Relaxed structures: In0.6875Ga0.3125As/In0.3125Al0.6875As0.8125Sb0.1875 on InP(001)

Each layer is strained to the substrate's lattice, and an alloy is one quasirandom cell.

A superlattice of the two layers (Al15As44Ga6In27Sb4), relaxed in r2SCAN:
96
Lattice="8.3226 0 0 0 8.3226 0 0 0 35.7048" pbc="T T T"
In 0.03 4.201 0.661
In 4.158 4.291 0.757
Ga 4.155 8.213 0.779
In 0.026 8.29 0.778
As 6.28 4.169 2.235
As 6.142 8.3 2.215
As 2.067 4.2 2.285
As 2.2 8.271 2.265
In 2.134 2.083 3.8
In 6.202 2.081 3.794
In 6.231 6.23 3.801
In 2.11 6.231 3.888
As 0.003 2.069 5.316
As 4.17 2.184 5.449
As 4.206 6.134 5.437
As 8.298 6.25 5.352
In 8.295 0 6.894
Ga 4.189 4.174 6.906
In 8.298 4.159 6.895
In 4.189 8.31 6.883
As 2.186 4.252 8.326
As 6.139 4.152 8.42
As 2.082 8.231 8.396
As 6.239 0.007 8.488
In 2.109 2.093 9.809
Ga 6.2 2.085 9.817
Ga 2.117 6.233 9.791
Ga 6.213 6.235 9.801
As 0.004 6.201 11.106
As 8.217 2.117 11.193
As 4.165 6.319 11.209
As 4.255 1.996 11.292
In 4.184 4.175 12.727
Ga 4.187 8.306 12.685
In 8.299 8.299 12.672
In 8.292 4.181 12.774
As 2.181 0.016 14.101
As 6.141 8.302 14.164
As 2.101 4.139 14.274
As 6.211 4.167 14.34
In 2.14 6.293 15.722
In 2.124 2.022 15.797
In 6.189 2.02 15.813
In 6.169 6.291 15.822
As 0.026 6.276 17.218
As 0 2.051 17.317
As 4.114 6.35 17.423
As 4.15 1.962 17.463
In 0.019 4.213 18.787
In 4.129 4.174 18.886
In 0.016 8.273 18.858
Al 4.13 8.296 18.901
As 6.152 8.19 20.302
As 6.267 4.287 20.363
As 2.153 8.288 20.39
As 2.04 4.191 20.452
Al 1.993 2.065 21.69
In 6.308 2.062 21.722
Al 2.086 6.253 21.827
Al 6.226 6.254 21.819
As 0.109 2.068 23.227
As 4.158 6.242 23.235
As 8.319 6.255 23.18
Sb 4.05 2.084 23.271
Al 0.028 4.166 24.553
Al 0.026 8.317 24.561
Al 4.137 4.26 24.701
Al 4.135 8.227 24.702
As 6.289 0.078 25.919
As 6.284 4.085 25.924
As 2.037 4.184 26.028
As 2.026 8.301 26.022
Al 1.998 2.077 27.384
Al 6.332 2.077 27.365
Al 1.979 6.246 27.384
In 6.318 6.245 27.416
As 0 2.099 28.813
Sb 4.171 2 28.898
As 0.111 6.226 28.892
Sb 4.046 6.324 28.972
In 0.037 0.002 30.4
In 0.043 4.165 30.461
Al 4.132 0.014 30.615
In 4.132 4.146 30.624
As 6.206 8.217 31.911
As 2.117 0.01 32.031
As 6.291 4.28 32.058
As 2.041 4.167 32.178
Al 2.002 2.047 33.42
In 6.326 2.044 33.402
Al 2.086 6.293 33.468
Al 6.243 6.297 33.453
As 0.001 6.293 34.788
As 0.105 2.043 34.912
As 4.168 6.353 34.851
Sb 4.083 1.994 34.979
